Relaxed surfaces of Ti4N (Cmmm)

Miller indices refer to the conventional cell with roughly a = 7.0 Å, b = 7.0 Å, c = 3.0 Å. A slab's termination, or an adsorbate's site, needn't be the most stable one. Unless it was free, the lattice is the bulk crystal's, which may come from another functional.

A (201) slab with N added as an adsorbate (5 N and 16 Ti atoms), relaxed in RPBE with the first 10 atoms held:
21
Lattice="5.8283 0 0 1.6012 5.604 0 0 0 22.0365" pbc="T T F"
N 4.536 3.421 6.183
Ti 6.17 4.654 6.27
Ti 5.76 1.819 6.431
Ti 3.331 5.039 6.431
Ti 2.875 2.169 6.608
Ti 4.205 0.579 8.54
Ti 4.624 3.488 8.455
Ti 1.712 3.884 8.54
N 2.939 2.217 8.645
Ti 1.258 0.949 8.836
Ti 2.903 2.359 10.707
N 1.317 0.97 10.908
Ti 5.78 2.532 10.936
Ti 4.258 4.971 11.039
Ti 7.188 5.159 11.056
Ti 1.315 1.042 12.961
Ti 4.217 1.072 13.07
Ti 2.869 3.833 13.197
Ti 5.794 3.879 13.296
N 4.343 5.251 13.301
N 7.265 5.261 13.318

A (201) slab with OH added as an adsorbate (1 H, 8 N, 1 O and 32 Ti atoms), relaxed in r2SCAN with the first 20 atoms held:
42
Lattice="-4.1613 5.5389 0 -7.3724 -5.5389 0 0 0 21.9674" pbc="T T F"
N -8.635 -2.155 6.193
N -2.868 -2.155 6.193
Ti -7.015 -0.938 6.263
Ti -1.248 -0.938 6.263
Ti -7.424 -3.754 6.416
Ti -9.834 -0.546 6.416
Ti -4.067 -0.546 6.416
Ti -5.818 1.785 6.416
Ti -4.521 -3.396 6.599
Ti -2.915 2.143 6.599
Ti -8.551 -2.091 8.435
Ti -2.784 -2.091 8.435
Ti -5.665 -1.694 8.522
Ti -7.365 0.569 8.522
Ti -1.598 0.569 8.522
Ti -4.06 3.845 8.522
N -4.454 -3.347 8.616
N -2.849 2.192 8.616
Ti -6.123 -4.6 8.811
Ti -4.517 0.939 8.811
Ti -4.406 -3.31 10.671
Ti -2.797 2.231 10.652
N -6.073 -4.563 10.843
N -4.467 0.976 10.844
Ti -7.329 -2.939 10.935
Ti -9.024 -0.683 10.935
Ti -3.254 -0.68 10.97
Ti -6.143 -0.283 11.02
Ti -0.372 -0.279 11.028
Ti -5.72 2.603 10.971
Ti -6.015 -4.519 12.843
Ti -4.389 1.035 12.847
Ti -1.496 1.389 13.05
Ti -4.84 -1.787 13.092
Ti -7.225 1.388 13.092
Ti -3.244 3.715 13.05
Ti -7.7 -1.452 13.198
N -6.066 -0.225 13.227
Ti -1.869 -1.404 13.255
N -0.259 -0.195 13.269
O -3.296 -2.476 14.312
H -3.392 -2.547 15.268

A (201) slab with OH added as an adsorbate (1 H, 8 N, 1 O and 32 Ti atoms), relaxed in r2SCAN with the first 20 atoms held:
42
Lattice="-4.1613 5.5389 0 -7.3724 -5.5389 0 0 0 21.9674" pbc="T T F"
N -8.635 -2.155 6.193
N -2.868 -2.155 6.193
Ti -7.015 -0.938 6.263
Ti -1.248 -0.938 6.263
Ti -7.424 -3.754 6.416
Ti -9.834 -0.546 6.416
Ti -4.067 -0.546 6.416
Ti -5.818 1.785 6.416
Ti -4.521 -3.396 6.599
Ti -2.915 2.143 6.599
Ti -8.551 -2.091 8.435
Ti -2.784 -2.091 8.435
Ti -5.665 -1.694 8.522
Ti -7.365 0.569 8.522
Ti -1.598 0.569 8.522
Ti -4.06 3.845 8.522
N -4.454 -3.347 8.616
N -2.849 2.192 8.616
Ti -6.123 -4.6 8.811
Ti -4.517 0.939 8.811
Ti -4.403 -3.308 10.664
Ti -2.796 2.231 10.655
N -6.076 -4.565 10.859
Ti -7.321 -2.942 10.934
Ti -9.026 -0.673 10.934
Ti -3.256 -0.672 10.941
N -4.471 0.973 10.862
Ti -5.713 2.599 10.94
Ti -6.137 -0.278 11.021
Ti -0.371 -0.278 11.006
Ti -6.023 -4.525 12.886
Ti -4.393 1.032 12.873
Ti -1.511 1.375 13.039
Ti -3.261 3.705 13.039
Ti -4.93 -1.836 13.097
Ti -7.705 -1.454 13.138
Ti -7.297 1.318 13.097
Ti -1.887 -1.417 13.157
N -6.063 -0.221 13.248
N -0.285 -0.214 13.257
O -4.727 -3.551 14.262
H -8.973 1.921 15.218

A (201) slab with S added as an adsorbate (8 N, 1 S and 32 Ti atoms), relaxed in r2SCAN with the first 20 atoms held:
41
Lattice="-4.1613 5.5389 0 -7.3724 -5.5389 0 0 0 21.9674" pbc="T T F"
N -8.635 -2.155 6.193
N -2.868 -2.155 6.193
Ti -7.015 -0.938 6.263
Ti -1.248 -0.938 6.263
Ti -7.424 -3.754 6.416
Ti -9.834 -0.546 6.416
Ti -4.067 -0.546 6.416
Ti -5.818 1.785 6.416
Ti -4.521 -3.396 6.599
Ti -2.915 2.143 6.599
Ti -8.551 -2.091 8.435
Ti -2.784 -2.091 8.435
Ti -5.665 -1.694 8.522
Ti -7.365 0.569 8.522
Ti -1.598 0.569 8.522
Ti -4.06 3.845 8.522
N -4.454 -3.347 8.616
N -2.849 2.192 8.616
Ti -6.123 -4.6 8.811
Ti -4.517 0.939 8.811
Ti -2.8 2.229 10.649
Ti -4.404 -3.309 10.666
N -6.073 -4.563 10.844
N -4.467 0.977 10.848
Ti -7.328 -2.941 10.937
Ti -9.026 -0.681 10.937
Ti -3.249 -0.679 10.965
Ti -6.143 -0.283 11.019
Ti -0.374 -0.281 11.035
Ti -5.718 2.607 10.965
Ti -6.007 -4.512 12.843
Ti -4.387 1.037 12.846
Ti -1.481 1.406 13.039
Ti -3.223 3.726 13.039
Ti -4.86 -1.788 13.092
Ti -7.232 1.368 13.092
Ti -7.699 -1.453 13.197
N -6.069 -0.227 13.203
Ti -1.865 -1.402 13.289
N -0.254 -0.191 13.286
S -3.402 -2.556 14.8

A (201) slab with S added as an adsorbate (8 N, 1 S and 32 Ti atoms), relaxed in r2SCAN with the first 20 atoms held:
41
Lattice="-4.1613 5.5389 0 -7.3724 -5.5389 0 0 0 21.9674" pbc="T T F"
N -8.635 -2.155 6.193
N -2.868 -2.155 6.193
Ti -7.015 -0.938 6.263
Ti -1.248 -0.938 6.263
Ti -7.424 -3.754 6.416
Ti -9.834 -0.546 6.416
Ti -4.067 -0.546 6.416
Ti -5.818 1.785 6.416
Ti -4.521 -3.396 6.599
Ti -2.915 2.143 6.599
Ti -8.551 -2.091 8.435
Ti -2.784 -2.091 8.435
Ti -5.665 -1.694 8.522
Ti -7.365 0.569 8.522
Ti -1.598 0.569 8.522
Ti -4.06 3.845 8.522
N -4.454 -3.347 8.616
N -2.849 2.192 8.616
Ti -6.123 -4.6 8.811
Ti -4.517 0.939 8.811
Ti -2.801 2.234 10.646
Ti -4.414 -3.315 10.661
Ti -3.244 -0.668 10.944
N -10.232 0.974 10.863
N -4.469 0.974 10.855
Ti -5.707 2.61 10.949
Ti -7.325 -2.941 10.951
Ti -9.025 -0.683 10.95
Ti -6.138 -0.277 11.018
Ti -4.526 5.262 11.012
Ti -6.018 -4.519 12.9
Ti -4.385 1.041 12.866
Ti -1.516 1.379 13.021
Ti -3.26 3.699 13.03
Ti -4.878 -1.81 13.076
Ti -7.257 1.347 13.074
Ti -7.68 -1.448 13.194
N -6.043 -0.212 13.232
Ti -6.033 4.125 13.187
N -0.281 -0.208 13.263
S -4.661 -3.496 14.736

A (111) slab (6 N and 24 Ti atoms), relaxed in r2SCAN+rVV10:
30
Lattice="4.9023 0 0 -0.0261 5.7532 0 0 0 29.054" pbc="T T F"
Ti 3.973 2.281 7.588
Ti 3.319 5.241 7.65
N 2.406 1.25 8.051
Ti 0.883 0.128 8.845
Ti 1.581 3.001 8.878
Ti 3.968 3.956 9.924
Ti 3.395 1.089 10.013
N 2.451 2.835 10.707
Ti 0.958 1.652 11.432
Ti 1.492 4.571 11.398
Ti 3.395 2.756 12.529
Ti 3.933 5.656 12.529
N 2.438 4.445 13.237
Ti 1.511 0.381 13.971
Ti 0.955 3.241 13.988
Ti 3.947 1.487 15.066
Ti 3.391 4.348 15.083
N 2.465 0.284 15.817
Ti 1.507 1.973 16.525
Ti 0.944 4.826 16.525
Ti 3.944 3.077 17.622
Ti 3.41 0.157 17.656
N 2.451 1.893 18.347
Ti 1.507 3.64 19.041
Ti 0.934 0.772 19.13
Ti 3.321 1.728 20.176
Ti 4.02 4.6 20.209
N 2.496 3.479 21.003
Ti 1.557 5.241 21.404
Ti 0.93 2.448 21.466

A (021) slab (12 N and 48 Ti atoms), relaxed in r2SCAN+rVV10:
60
Lattice="5.7533 0 0 -2.6454 11.0789 0 0 0 28.3243" pbc="T T F"
N 2.91 2.226 7.628
Ti 1.383 9.762 8.341
Ti -0.034 4.221 8.359
Ti 2.865 3.929 8.535
Ti 1.605 1.229 8.551
Ti 4.466 1.604 8.59
Ti 0.307 7.075 8.693
Ti -1.503 9.403 8.684
Ti 3.223 6.826 8.798
N 4.465 3.35 9.646
N 0.221 8.886 9.644
Ti 1.508 5.444 10.513
Ti 3.003 10.991 10.491
Ti 0.399 2.781 10.744
Ti 4.42 5.12 10.728
Ti 0.154 10.691 10.715
Ti 1.886 8.36 10.766
Ti 3.242 2.458 11.037
Ti -0.999 7.975 11.002
N 0.289 4.54 11.887
N 1.799 10.11 11.893
Ti 1.526 1.142 12.838
Ti 3.096 6.678 12.818
Ti 4.397 0.762 13.015
Ti 1.919 4.016 13.037
Ti 0.226 6.293 13.007
Ti 3.447 9.568 13.039
Ti 4.796 3.636 13.233
Ti 0.578 9.183 13.245
N 0.275 0.214 14.165
N 1.853 5.76 14.159
Ti 3.085 2.339 15.091
Ti -1.096 7.87 15.08
Ti 0.209 1.958 15.287
Ti 3.484 5.213 15.309
Ti 1.788 7.485 15.285
Ti -0.744 10.76 15.317
Ti 0.602 4.832 15.486
Ti 2.14 10.375 15.507
N 1.839 1.434 16.437
N 3.437 6.943 16.431
Ti 4.639 3.517 17.287
Ti 0.481 9.078 17.322
Ti 3.461 0.854 17.596
Ti 1.729 3.193 17.581
Ti -0.671 6.362 17.609
Ti 3.349 8.693 17.559
Ti 0.62 0.53 17.812
Ti 2.233 6.062 17.834
N 3.416 2.624 18.679
N -0.739 8.168 18.68
Ti 2.012 10.227 19.526
Ti 0.986 7.65 19.64
Ti -0.824 9.978 19.631
Ti 3.415 4.371 19.734
Ti 5.016 2.045 19.79
Ti 0.523 4.745 19.774
Ti 2.161 1.753 19.965
Ti 3.853 7.291 19.984
N -0.783 3.749 20.697

A (311) slab (6 N and 24 Ti atoms), relaxed in r2SCAN+rVV10 with the first 12 atoms held:
30
Lattice="5.7533 0 0 2.5787 7.0871 0 0 0 24.6288" pbc="T T F"
Ti 5.808 1.989 10.179
Ti 6.701 6.952 10.9
Ti 3.821 6.635 11.227
N 5.466 5.397 11.427
Ti 7.112 4.158 11.627
Ti 4.232 3.842 11.954
Ti 2.546 1.717 12.675
Ti 5.419 1.401 13.002
N 1.312 0.163 13.202
Ti 5.536 6.011 13.402
Ti 2.656 5.695 13.729
Ti 6.723 3.571 14.449
Ti 3.951 3.438 7.45
N 2.9 1.738 7.779
Ti 1.203 2.858 7.79
Ti 4.582 0.648 8.169
Ti 1.766 0.147 8.438
Ti 2.525 5.076 9.102
Ti 5.339 4.768 9.496
N 7.036 3.55 9.661
Ti 2.978 2.335 9.898
Ti 3.8 3.224 14.731
N 5.495 2.009 14.968
Ti 1.439 0.791 15.133
Ti 4.253 0.483 15.527
Ti 5.012 5.413 16.191
Ti 2.196 4.911 16.46
Ti 5.575 2.702 16.839
N 3.878 3.821 16.849
Ti 2.827 2.121 17.178

A (331) slab (8 N and 32 Ti atoms), relaxed in r2SCAN+rVV10:
40
Lattice="4.9023 0 0 -0.0261 10.2784 0 0 0 25.0773" pbc="T T F"
Ti 1.348 1.681 7.445
Ti 3.627 3.791 7.545
Ti 1.181 6.594 7.511
Ti 3.42 8.693 7.5
N 2.404 0.036 7.574
Ti 3.719 1 8.816
N 2.453 2.663 8.781
Ti 1.011 9.426 8.772
Ti 1.187 4.374 8.972
Ti 3.691 6.032 8.987
Ti 1.148 1.84 10.288
Ti 3.556 3.516 10.36
N 2.407 5.221 10.423
Ti 1.241 6.939 10.365
Ti 3.722 8.621 10.391
Ti 3.806 0.913 11.823
Ti 1.075 4.426 11.781
Ti 3.592 6.107 11.843
N 2.424 7.817 11.826
Ti 1.253 9.526 11.797
Ti 1.31 1.833 13.234
N 2.478 0.123 13.252
Ti 3.827 3.514 13.297
Ti 1.096 7.027 13.254
Ti 3.623 8.693 13.28
Ti 3.662 1.001 14.712
N 2.495 2.719 14.654
Ti 1.346 4.425 14.717
Ti 1.154 9.597 14.686
Ti 3.754 6.1 14.789
Ti 1.211 1.908 16.09
Ti 3.716 3.566 16.105
N 2.449 5.277 16.296
Ti 1.183 6.941 16.262
Ti 3.865 8.793 16.306
Ti 1.275 4.149 17.533
N 2.498 7.905 17.503
Ti 3.721 1.347 17.567
Ti 3.554 6.259 17.633
Ti 1.456 9.525 17.578

A (100) slab (10 N and 40 Ti atoms), relaxed in r2SCAN+rVV10 with the first 26 atoms held:
50
Lattice="3.0113 0 0 0 13.8287 0 0 0 32.0781" pbc="T T F"
N 1.506 0 12.882
Ti 1.506 2.054 12.882
Ti 1.506 4.86 12.882
N 1.506 6.914 12.882
Ti 1.506 8.968 12.882
Ti 1.506 11.775 12.882
Ti 0 0 14.301
Ti 0 6.914 14.301
Ti 0 3.457 14.938
Ti 0 10.372 14.938
Ti 1.506 1.403 16.357
N 1.506 3.457 16.357
Ti 1.506 5.511 16.357
Ti 1.506 8.317 16.357
N 1.506 10.372 16.357
Ti 1.506 12.426 16.357
Ti 0 3.457 17.777
Ti 0 10.372 17.777
Ti 0 0 18.413
Ti 0 6.914 18.413
N 1.506 0 19.833
Ti 1.506 2.054 19.833
Ti 1.506 4.86 19.833
N 1.506 6.914 19.833
Ti 1.506 8.968 19.833
Ti 1.506 11.775 19.833
Ti 0 -0.001 7.725
Ti 0 3.228 8.068
Ti 0 10.6 8.069
Ti 1.506 5.467 9.3
Ti 1.506 8.36 9.299
N 1.506 3.442 9.408
N 1.506 10.385 9.408
Ti 1.506 1.393 9.555
Ti 1.506 12.434 9.556
Ti 0 3.541 10.837
Ti 0 10.286 10.836
Ti 0 6.914 11.393
Ti 0 0.001 11.502
Ti 0 0.024 21.284
Ti 0 6.891 21.284
Ti 0 3.458 21.813
Ti 0 10.371 21.842
Ti 1.506 1.547 23.247
N 1.506 3.457 23.213
Ti 1.506 5.367 23.247
N 1.506 10.371 23.246
Ti 1.506 8.339 23.312
Ti 1.506 12.403 23.311
Ti 0 10.372 24.598

A (101) slab (16 N and 64 Ti atoms), relaxed in r2SCAN+rVV10:
80
Lattice="6.9144 0 0 0 15.151 0 0 0 25.7528" pbc="T T F"
N 0 2.84 7.318
Ti 1.885 2.54 7.449
Ti 5.03 2.54 7.449
Ti 3.457 5.003 8.058
Ti 3.457 12.429 8.192
Ti 0 4.577 8.279
Ti 0 12.164 8.291
N 3.457 6.989 8.581
N 3.457 14.347 8.692
Ti 1.455 14.448 8.748
Ti 5.46 14.448 8.748
Ti 1.463 6.96 8.803
Ti 5.451 6.96 8.803
Ti 0 1.851 9.299
Ti 0 9.418 9.416
Ti 3.457 1.194 9.492
Ti 3.457 8.896 9.576
Ti 2.048 3.762 10.046
Ti 4.866 3.762 10.046
N 0 3.77 10.13
N 0 11.338 10.089
Ti 2.051 11.373 10.193
Ti 4.863 11.373 10.193
Ti 3.457 6.245 10.689
Ti 3.457 13.822 10.765
Ti 0 5.708 10.936
Ti 0 13.259 10.977
Ti 1.41 8.16 11.417
Ti 5.504 8.16 11.417
Ti 1.409 0.585 11.5
N 3.457 0.589 11.488
Ti 5.505 0.585 11.5
N 3.457 8.176 11.482
Ti 0 3.071 12.044
Ti 0 10.63 12.081
Ti 3.457 2.495 12.287
Ti 3.457 10.077 12.342
N 0 4.987 12.851
Ti 2.053 5.001 12.87
Ti 4.862 5.001 12.87
Ti 2.053 12.544 12.882
Ti 4.862 12.544 12.882
N 0 12.558 12.902
Ti 3.457 7.468 13.411
Ti 3.457 15.051 13.466
Ti 0 6.915 13.671
Ti 0 14.474 13.709
Ti 1.409 1.809 14.253
N 3.457 1.805 14.265
Ti 5.505 1.809 14.253
Ti 1.41 9.386 14.336
N 3.457 9.369 14.27
Ti 5.504 9.386 14.336
Ti 0 4.286 14.776
Ti 0 11.838 14.817
Ti 3.457 3.723 14.988
Ti 3.457 11.3 15.063
Ti 2.051 6.172 15.559
Ti 4.863 6.172 15.559
N 0 13.775 15.623
N 0 6.207 15.664
Ti 2.048 13.783 15.707
Ti 4.866 13.783 15.707
Ti 3.457 8.649 16.177
Ti 3.457 1.2 16.261
Ti 0 8.127 16.337
Ti 0 0.543 16.453
Ti 1.463 10.585 16.949
Ti 5.451 10.585 16.949
Ti 1.455 3.097 17.004
Ti 5.46 3.097 17.004
N 3.457 3.198 17.061
N 3.457 10.556 17.171
Ti 0 5.381 17.462
Ti 0 12.968 17.474
Ti 3.457 5.116 17.561
Ti 3.457 12.542 17.695
Ti 1.885 15.005 18.303
Ti 5.03 15.005 18.303
N 0 14.705 18.435

A (310) slab (12 N and 48 Ti atoms), relaxed in r2SCAN+rVV10 with the first 22 atoms held:
60
Lattice="6.0227 0 0 0 10.9384 0 0 0 27.882" pbc="T T F"
N 1.506 3.278 11.744
N 4.517 3.278 11.744
Ti 1.506 5.226 12.397
Ti 4.517 5.226 12.397
Ti 0 10.285 12.595
Ti 3.011 10.285 12.595
Ti 0 2.827 13.09
Ti 3.011 2.827 13.09
Ti 1.506 7.886 13.288
Ti 4.517 7.886 13.288
N 1.506 9.834 13.941
N 4.517 9.834 13.941
Ti 1.506 0.843 14.594
Ti 4.517 0.843 14.594
Ti 0 5.903 14.792
Ti 3.011 5.903 14.792
Ti 0 9.383 15.287
Ti 3.011 9.383 15.287
Ti 1.506 3.504 15.485
Ti 4.517 3.504 15.485
N 1.506 5.452 16.138
N 4.517 5.452 16.138
N 4.517 1.104 7.71
Ti 4.517 2.907 8.047
Ti 1.506 2.759 8.298
Ti 0.007 8.17 8.312
Ti 3.005 8.17 8.312
Ti 3.02 0.333 8.635
Ti 6.014 0.333 8.635
Ti 1.506 5.695 8.791
Ti 4.517 5.745 8.818
N 1.506 7.592 9.54
N 4.517 7.63 9.548
Ti 1.506 9.501 10.301
Ti 4.517 9.559 10.27
Ti 0.007 3.81 10.385
Ti 3.004 3.81 10.385
Ti 0 7.097 10.874
Ti 3.011 7.097 10.874
Ti 1.506 1.346 10.996
Ti 4.517 1.355 11.033
Ti 1.506 7.375 16.849
Ti 4.517 7.384 16.886
Ti 0 1.633 17.008
Ti 3.011 1.633 17.008
Ti 3.019 4.92 17.497
Ti 6.015 4.92 17.497
Ti 1.506 10.109 17.612
Ti 4.517 10.167 17.581
N 1.506 1.1 18.334
N 4.517 1.138 18.342
Ti 1.506 2.985 19.064
Ti 4.517 3.035 19.091
Ti 0.009 8.397 19.247
Ti 3.002 8.397 19.247
Ti 3.018 0.559 19.57
Ti 6.016 0.559 19.57
Ti 4.517 5.97 19.584
Ti 1.506 5.822 19.835
N 1.506 7.625 20.172

A (021) slab (6 N and 24 Ti atoms), relaxed in r2SCAN+rVV10 with the first 10 atoms held:
30
Lattice="5.7533 0 0 -1.554 5.5394 0 0 0 27.4028" pbc="T T F"
Ti 0.077 4.303 11.891
Ti 1.242 1.638 12.105
Ti 2.957 3.901 12.105
Ti 4.122 1.237 12.319
N 1.312 3.367 13.241
Ti -1.499 5.498 14.162
Ti -0.334 2.833 14.376
Ti 1.381 5.096 14.376
Ti 2.546 2.431 14.59
N -0.265 4.562 15.511
Ti 3.31 1.852 7.407
Ti 0.402 1.536 7.719
Ti 2.829 4.738 7.719
Ti -0.063 4.41 7.851
N 4.476 0.968 8.722
Ti 1.69 3.08 9.582
Ti 2.806 0.43 9.827
Ti 4.543 2.722 9.827
Ti 5.703 0.038 10.056
N 2.888 2.172 10.975
Ti 4.27 1.124 16.352
Ti 1.423 0.764 16.675
Ti 3.848 3.963 16.675
Ti 0.934 3.653 16.89
N 5.466 0.218 17.755
Ti -0.255 1.971 18.796
Ti 2.64 2.36 18.846
Ti 2.233 5.252 18.796
Ti -0.638 4.845 19.047
N 3.947 1.369 19.769

A (100) slab (5 N and 20 Ti atoms), relaxed in r2SCAN+rVV10 with the first 10 atoms held:
25
Lattice="3.0113 0 0 0 6.9144 0 0 0 30.6585" pbc="T T F"
Ti 0 3.457 12.245
Ti 0 0 12.882
N 1.506 0 14.301
Ti 1.506 2.054 14.301
Ti 1.506 4.86 14.301
Ti 0 0 15.721
Ti 0 3.457 16.357
Ti 1.506 1.403 17.777
N 1.506 3.457 17.777
Ti 1.506 5.511 17.777
Ti 1.506 1.923 7.419
Ti 1.506 4.991 7.419
N 1.506 0 7.453
Ti 0 0 8.844
Ti 0 3.457 9.368
Ti 1.506 1.419 10.844
N 1.506 3.457 10.817
Ti 1.506 5.496 10.844
Ti 0 3.457 19.193
Ti 0 0 19.844
Ti 1.506 2.067 21.235
Ti 1.506 4.848 21.235
N 1.506 0 21.295
Ti 0 0 22.629
Ti 0 3.457 23.075
